Relaxed structures from a DFT study of interstitial F at the prismatic ⟨a⟩ edge dislocation in Ru (P63/mmc)

They can include metastable forms and reference structures, such as a clean host or a free molecule. Learned potentials proposed many of the starting structures, and made any amorphous part.

The defect in the perfect supercell (FRu256), relaxed in PBEsol with the first 40 atoms held:
257
Lattice="21.528 0 0 10.764 18.6438 0 0 0 8.4954" pbc="T T T"
Ru 13.453 1.553 0
Ru 13.453 6.214 0
Ru 9.417 8.544 0
Ru 17.49 8.544 0
Ru 21.526 10.874 0
Ru 24.217 10.874 0
Ru 26.908 10.874 0
Ru 22.872 13.205 0
Ru 25.563 13.205 0
Ru 24.217 15.535 0
Ru 13.457 3.108 2.124
Ru 12.111 5.439 2.124
Ru 14.802 5.439 2.124
Ru 10.766 7.769 2.124
Ru 13.457 7.769 2.124
Ru 16.148 7.769 2.124
Ru 6.729 10.1 2.124
Ru 20.184 10.1 2.124
Ru 24.221 12.43 2.124
Ru 24.221 17.091 2.124
Ru 13.453 1.553 4.248
Ru 13.453 6.214 4.248
Ru 9.417 8.544 4.248
Ru 17.49 8.544 4.248
Ru 21.526 10.874 4.248
Ru 24.217 10.874 4.248
Ru 26.908 10.874 4.248
Ru 22.872 13.205 4.248
Ru 25.563 13.205 4.248
Ru 24.217 15.535 4.248
Ru 13.457 3.108 6.372
Ru 12.111 5.439 6.372
Ru 14.802 5.439 6.372
Ru 10.766 7.769 6.372
Ru 13.457 7.769 6.372
Ru 16.148 7.769 6.372
Ru 6.729 10.1 6.372
Ru 20.184 10.1 6.372
Ru 24.221 12.43 6.372
Ru 24.221 17.091 6.372
Ru 8.083 1.558 -0.001
Ru 10.767 1.555 0
Ru 16.139 1.555 0
Ru 18.823 1.558 0
Ru 4.049 3.905 0.001
Ru 6.737 3.891 -0.001
Ru 12.109 3.885 0
Ru 14.797 3.884 0
Ru 17.486 3.886 -0.001
Ru 22.858 3.905 0.002
Ru 5.386 6.224 0.001
Ru 8.075 6.217 0
Ru 10.764 6.214 0
Ru 16.142 6.214 0
Ru 18.831 6.217 0
Ru 21.521 6.223 0.001
Ru 24.217 6.226 0.002
Ru 6.728 8.547 0.001
Ru 12.108 8.542 0
Ru 14.798 8.542 0
Ru 20.178 8.547 0
Ru 22.871 8.55 0.001
Ru 25.564 8.549 0.001
Ru 8.07 10.87 0.001
Ru 10.761 10.869 0
Ru 13.453 10.87 -0.001
Ru 16.145 10.869 0
Ru 18.837 10.871 0
Ru 9.41 13.195 0.001
Ru 12.107 13.191 0
Ru 17.495 13.195 0.001
Ru 20.186 13.201 0.001
Ru 28.249 13.201 0.001
Ru 10.75 15.512 0.001
Ru 16.157 15.512 0.002
Ru 18.846 15.529 0.002
Ru 21.532 15.533 0.001
Ru 26.903 15.533 0.001
Ru 29.589 15.529 0.002
Ru 17.516 17.867 0.001
Ru 20.192 17.865 0.001
Ru 22.876 17.867 0.001
Ru 25.558 17.867 0.001
Ru 28.242 17.866 0.001
Ru 30.918 17.867 0.001
Ru 1.274 0.821 2.015
Ru 4.112 0.82 2.015
Ru 13.457 17.006 2.015
Ru 6.739 0.783 2.123
Ru 9.432 0.778 2.123
Ru 12.114 0.78 2.123
Ru 14.799 0.779 2.124
Ru 17.482 0.778 2.124
Ru 20.175 0.784 2.122
Ru 2.694 3.136 2.102
Ru 5.394 3.114 2.123
Ru 8.083 3.113 2.126
Ru 10.769 3.11 2.125
Ru 16.144 3.11 2.124
Ru 18.831 3.113 2.126
Ru 21.518 3.114 2.122
Ru 6.735 5.448 2.123
Ru 9.424 5.441 2.125
Ru 17.491 5.441 2.124
Ru 20.179 5.448 2.124
Ru 4.046 5.459 2.121
Ru 22.868 5.459 2.122
Ru 5.387 7.778 2.123
Ru 8.078 7.771 2.123
Ru 18.836 7.771 2.124
Ru 21.527 7.778 2.123
Ru 24.221 7.779 2.124
Ru 9.42 10.096 2.124
Ru 12.111 10.096 2.124
Ru 14.803 10.096 2.124
Ru 17.494 10.096 2.124
Ru 22.875 10.103 2.124
Ru 25.566 10.103 2.124
Ru 8.069 12.423 2.123
Ru 10.761 12.421 2.124
Ru 13.457 12.421 2.126
Ru 16.153 12.421 2.124
Ru 18.845 12.423 2.123
Ru 21.533 12.429 2.124
Ru 26.91 12.428 2.124
Ru 9.407 14.745 2.122
Ru 12.112 14.75 2.122
Ru 14.801 14.748 2.122
Ru 17.508 14.744 2.122
Ru 20.193 14.756 2.124
Ru 22.879 14.759 2.124
Ru 25.564 14.759 2.124
Ru 28.249 14.756 2.124
Ru 10.742 17.077 2.103
Ru 16.172 17.078 2.103
Ru 18.86 17.088 2.121
Ru 21.539 17.089 2.123
Ru 26.903 17.089 2.123
Ru 29.582 17.087 2.122
F 13.453 18.642 3.674
Ru 5.392 1.559 4.249
Ru 8.082 1.551 4.246
Ru 10.767 1.555 4.248
Ru 16.139 1.555 4.248
Ru 18.825 1.551 4.246
Ru 21.511 1.559 4.25
Ru 4.045 3.926 4.242
Ru 6.73 3.893 4.246
Ru 9.422 3.886 4.247
Ru 12.11 3.884 4.248
Ru 14.797 3.884 4.248
Ru 17.484 3.886 4.247
Ru 20.176 3.893 4.246
Ru 22.862 3.927 4.242
Ru 5.391 6.239 4.249
Ru 8.075 6.216 4.248
Ru 10.764 6.215 4.248
Ru 16.142 6.214 4.248
Ru 18.831 6.217 4.248
Ru 21.515 6.239 4.249
Ru 24.217 6.236 4.248
Ru 6.728 8.549 4.247
Ru 12.108 8.542 4.248
Ru 14.799 8.542 4.248
Ru 20.178 8.549 4.248
Ru 22.87 8.552 4.248
Ru 25.564 8.552 4.248
Ru 8.068 10.87 4.248
Ru 10.761 10.869 4.248
Ru 13.453 10.869 4.247
Ru 16.145 10.869 4.248
Ru 18.838 10.87 4.248
Ru 9.399 13.182 4.25
Ru 12.101 13.196 4.246
Ru 14.806 13.196 4.246
Ru 17.506 13.182 4.249
Ru 20.187 13.199 4.248
Ru 28.247 13.199 4.248
Ru 10.73 15.505 4.241
Ru 13.451 15.52 4.25
Ru 16.177 15.505 4.241
Ru 18.855 15.524 4.248
Ru 21.534 15.533 4.248
Ru 26.9 15.533 4.248
Ru 29.579 15.524 4.248
Ru 17.532 17.854 4.242
Ru 20.209 17.863 4.249
Ru 22.877 17.865 4.247
Ru 25.557 17.866 4.248
Ru 28.225 17.862 4.25
Ru 30.902 17.853 4.241
Ru 2.69 1.847 4.342
Ru 11.853 17.719 4.344
Ru 15.055 17.719 4.343
Ru 1.335 0.785 6.363
Ru 4.051 0.785 6.362
Ru 6.744 0.781 6.376
Ru 9.43 0.777 6.37
Ru 12.114 0.779 6.372
Ru 14.8 0.779 6.372
Ru 17.484 0.778 6.37
Ru 20.17 0.782 6.376
Ru 5.394 3.119 6.376
Ru 8.079 3.111 6.368
Ru 10.77 3.11 6.371
Ru 16.145 3.11 6.371
Ru 18.834 3.111 6.368
Ru 21.519 3.118 6.375
Ru 2.691 3.163 6.421
Ru 6.734 5.447 6.37
Ru 9.423 5.441 6.371
Ru 17.491 5.441 6.371
Ru 20.18 5.447 6.37
Ru 4.045 5.464 6.376
Ru 22.868 5.464 6.376
Ru 5.388 7.78 6.374
Ru 8.077 7.771 6.372
Ru 18.836 7.771 6.372
Ru 21.526 7.78 6.374
Ru 24.221 7.78 6.373
Ru 9.42 10.097 6.372
Ru 12.111 10.096 6.371
Ru 14.803 10.096 6.371
Ru 17.494 10.096 6.372
Ru 22.875 10.103 6.372
Ru 25.566 10.103 6.372
Ru 8.067 12.421 6.374
Ru 10.761 12.422 6.37
Ru 13.457 12.425 6.368
Ru 16.153 12.423 6.37
Ru 18.846 12.422 6.374
Ru 21.533 12.429 6.372
Ru 26.909 12.428 6.372
Ru 9.402 14.743 6.377
Ru 12.108 14.746 6.376
Ru 14.806 14.746 6.375
Ru 17.512 14.742 6.376
Ru 20.194 14.755 6.373
Ru 22.878 14.759 6.372
Ru 25.564 14.759 6.372
Ru 28.248 14.755 6.374
Ru 10.717 17.063 6.423
Ru 13.457 17.077 6.363
Ru 16.195 17.062 6.421
Ru 18.863 17.084 6.376
Ru 21.541 17.089 6.374
Ru 26.9 17.089 6.374
Ru 29.578 17.084 6.377
Ru 2.69 1.573 8.477
Ru 5.396 1.562 8.472
Ru 21.512 1.562 8.474
Ru 9.42 3.885 8.494
Ru 20.17 3.891 8.494
Ru 14.8 13.191 8.494
Ru 13.455 15.518 8.474
Ru 12.089 17.855 8.478
Ru 14.817 17.856 8.477

The defect in the perfect supercell (FRu256), relaxed in PBEsol with the first 38 atoms held:
257
Lattice="21.528 0 0 10.764 18.6438 0 0 0 8.4954" pbc="T T T"
Ru 9.417 3.883 0
Ru 8.071 6.214 0
Ru 10.762 6.214 0
Ru 14.799 8.544 0
Ru 25.563 8.544 0
Ru 18.835 10.874 0
Ru 21.526 10.874 0
Ru 20.181 13.205 0
Ru 20.181 17.866 0
Ru 9.42 0.778 2.124
Ru 9.42 5.439 2.124
Ru 5.384 7.769 2.124
Ru 13.457 7.769 2.124
Ru 17.493 10.1 2.124
Ru 20.184 10.1 2.124
Ru 22.875 10.1 2.124
Ru 18.839 12.43 2.124
Ru 21.53 12.43 2.124
Ru 20.184 14.761 2.124
Ru 9.417 3.883 4.248
Ru 8.071 6.214 4.248
Ru 10.762 6.214 4.248
Ru 14.799 8.544 4.248
Ru 25.563 8.544 4.248
Ru 18.835 10.874 4.248
Ru 21.526 10.874 4.248
Ru 20.181 13.205 4.248
Ru 20.181 17.866 4.248
Ru 9.42 0.778 6.372
Ru 9.42 5.439 6.372
Ru 5.384 7.769 6.372
Ru 13.457 7.769 6.372
Ru 17.493 10.1 6.372
Ru 20.184 10.1 6.372
Ru 22.875 10.1 6.372
Ru 18.839 12.43 6.372
Ru 21.53 12.43 6.372
Ru 20.184 14.761 6.372
Ru 2.691 1.554 0
Ru 5.385 1.554 0.001
Ru 8.072 1.554 0
Ru 10.761 1.553 0.001
Ru 13.448 1.554 0.001
Ru 16.142 1.554 0.002
Ru 4.039 3.886 0.001
Ru 6.728 3.884 0
Ru 12.105 3.884 0
Ru 14.795 3.885 0.001
Ru 17.487 3.893 0
Ru 20.181 3.893 -0.001
Ru 22.875 3.892 0
Ru 5.382 6.214 0
Ru 13.452 6.214 0.001
Ru 16.141 6.218 -0.001
Ru 18.833 6.222 0.002
Ru 21.528 6.223 0.001
Ru 6.726 8.543 0.001
Ru 9.417 8.541 0
Ru 12.107 8.542 0.001
Ru 17.489 8.546 0
Ru 20.18 8.547 0
Ru 22.871 8.546 0
Ru 8.07 10.869 0.001
Ru 10.763 10.87 0.001
Ru 13.456 10.869 -0.001
Ru 16.146 10.873 0
Ru 24.214 10.873 0
Ru 26.905 10.868 0
Ru 9.417 13.203 0.002
Ru 12.115 13.197 0
Ru 14.805 13.198 0.001
Ru 17.492 13.203 0
Ru 22.869 13.203 0.001
Ru 25.555 13.198 0.001
Ru 28.247 13.199 0
Ru 16.153 15.533 0.001
Ru 18.837 15.534 0
Ru 21.523 15.534 0
Ru 24.207 15.533 0.001
Ru 14.809 17.864 0
Ru 22.865 17.867 0
Ru 25.554 17.863 0
F 30.943 17.865 1.483
Ru 1.341 0.774 2.114
Ru 4.048 0.778 2.121
Ru 6.733 0.779 2.124
Ru 12.108 0.778 2.124
Ru 14.793 0.777 2.122
Ru 17.503 0.772 2.112
Ru 2.698 3.117 2.122
Ru 5.39 3.112 2.124
Ru 8.077 3.11 2.124
Ru 10.765 3.11 2.124
Ru 13.452 3.111 2.125
Ru 16.144 3.116 2.122
Ru 18.812 3.139 2.124
Ru 21.556 3.14 2.124
Ru 4.041 5.442 2.124
Ru 6.731 5.44 2.124
Ru 12.11 5.44 2.124
Ru 14.8 5.441 2.124
Ru 17.484 5.46 2.125
Ru 20.185 5.458 2.123
Ru 22.885 5.461 2.124
Ru 8.076 7.768 2.124
Ru 10.766 7.768 2.124
Ru 16.145 7.773 2.124
Ru 18.839 7.776 2.125
Ru 21.53 7.776 2.124
Ru 24.223 7.773 2.123
Ru 6.728 10.097 2.124
Ru 9.421 10.094 2.124
Ru 12.113 10.097 2.124
Ru 14.805 10.095 2.124
Ru 25.564 10.095 2.123
Ru 8.07 12.423 2.122
Ru 10.771 12.423 2.122
Ru 13.471 12.411 2.124
Ru 16.154 12.427 2.125
Ru 24.215 12.427 2.125
Ru 26.896 12.41 2.125
Ru 12.126 14.722 2.123
Ru 28.244 14.721 2.123
Ru 9.421 14.772 2.112
Ru 14.819 14.751 2.123
Ru 17.499 14.757 2.124
Ru 22.869 14.757 2.125
Ru 25.549 14.751 2.123
Ru 13.498 17.098 2.124
Ru 16.172 17.088 2.124
Ru 18.844 17.091 2.123
Ru 21.525 17.091 2.123
Ru 24.196 17.087 2.125
Ru 26.871 17.099 2.122
Ru 20.185 1.039 2.245
Ru 10.993 16.961 2.246
Ru 29.372 16.958 2.247
Ru 2.703 1.56 4.247
Ru 5.39 1.556 4.247
Ru 8.073 1.554 4.248
Ru 10.76 1.553 4.248
Ru 13.443 1.556 4.247
Ru 16.131 1.559 4.247
Ru 4.042 3.89 4.247
Ru 6.729 3.885 4.248
Ru 12.104 3.885 4.248
Ru 14.791 3.889 4.248
Ru 17.476 3.905 4.249
Ru 22.886 3.904 4.249
Ru 5.382 6.215 4.248
Ru 13.451 6.215 4.248
Ru 16.138 6.223 4.249
Ru 18.833 6.222 4.248
Ru 21.528 6.223 4.248
Ru 24.225 6.223 4.249
Ru 6.725 8.542 4.248
Ru 9.417 8.54 4.248
Ru 12.108 8.541 4.248
Ru 17.488 8.548 4.248
Ru 20.181 8.548 4.248
Ru 22.873 8.547 4.248
Ru 8.069 10.864 4.247
Ru 10.764 10.865 4.248
Ru 13.458 10.864 4.249
Ru 16.147 10.872 4.248
Ru 24.214 10.871 4.248
Ru 26.903 10.863 4.249
Ru 9.416 13.19 4.247
Ru 12.12 13.181 4.249
Ru 14.806 13.198 4.248
Ru 17.494 13.203 4.248
Ru 22.868 13.203 4.248
Ru 25.556 13.198 4.248
Ru 28.242 13.181 4.249
Ru 16.153 15.532 4.248
Ru 18.839 15.535 4.248
Ru 21.522 15.535 4.248
Ru 24.207 15.533 4.248
Ru 14.824 17.867 4.249
Ru 17.502 17.868 4.249
Ru 22.859 17.867 4.249
Ru 25.536 17.867 4.249
Ru 30.944 17.866 4.226
Ru 18.785 1.596 4.266
Ru 21.576 1.599 4.265
Ru 20.181 3.905 4.257
Ru 10.776 15.47 4.266
Ru 13.473 15.525 4.256
Ru 26.888 15.524 4.256
Ru 29.583 15.467 4.266
Ru 12.174 17.885 4.265
Ru 28.187 17.886 4.266
Ru 20.186 0.864 6.273
Ru 10.842 17.049 6.272
Ru 29.527 17.047 6.273
Ru 1.361 0.785 6.367
Ru 4.047 0.781 6.374
Ru 6.733 0.779 6.373
Ru 12.107 0.778 6.373
Ru 14.794 0.781 6.374
Ru 17.479 0.785 6.37
Ru 2.7 3.114 6.374
Ru 5.388 3.111 6.372
Ru 8.077 3.11 6.372
Ru 10.765 3.109 6.372
Ru 13.454 3.11 6.372
Ru 16.141 3.113 6.374
Ru 18.829 3.129 6.372
Ru 21.54 3.13 6.373
Ru 4.041 5.442 6.373
Ru 6.731 5.44 6.372
Ru 12.11 5.44 6.372
Ru 14.799 5.441 6.373
Ru 17.487 5.451 6.372
Ru 20.184 5.451 6.375
Ru 22.881 5.452 6.372
Ru 8.075 7.768 6.372
Ru 10.766 7.768 6.372
Ru 16.146 7.772 6.373
Ru 18.838 7.775 6.372
Ru 21.53 7.775 6.372
Ru 24.222 7.772 6.373
Ru 6.728 10.096 6.373
Ru 9.421 10.096 6.372
Ru 12.112 10.096 6.373
Ru 14.804 10.097 6.373
Ru 25.564 10.097 6.372
Ru 8.074 12.422 6.374
Ru 10.767 12.422 6.374
Ru 13.465 12.418 6.372
Ru 16.153 12.427 6.372
Ru 24.216 12.427 6.372
Ru 26.903 12.418 6.374
Ru 9.42 14.744 6.37
Ru 12.125 14.741 6.371
Ru 28.242 14.741 6.371
Ru 14.813 14.754 6.375
Ru 17.498 14.758 6.372
Ru 22.87 14.758 6.372
Ru 25.555 14.754 6.374
Ru 13.481 17.089 6.373
Ru 16.163 17.09 6.372
Ru 18.842 17.091 6.373
Ru 21.527 17.091 6.372
Ru 24.206 17.09 6.374
Ru 26.888 17.088 6.371
Ru 30.946 17.866 8.06
Ru 18.847 1.562 8.471
Ru 21.516 1.562 8.474
Ru 24.221 6.218 8.495
Ru 10.777 15.54 8.472
Ru 13.462 15.53 8.494
Ru 26.897 15.529 8.494
Ru 29.584 15.538 8.471
Ru 12.112 17.852 8.474
Ru 17.495 17.867 8.494
Ru 28.249 17.85 8.472
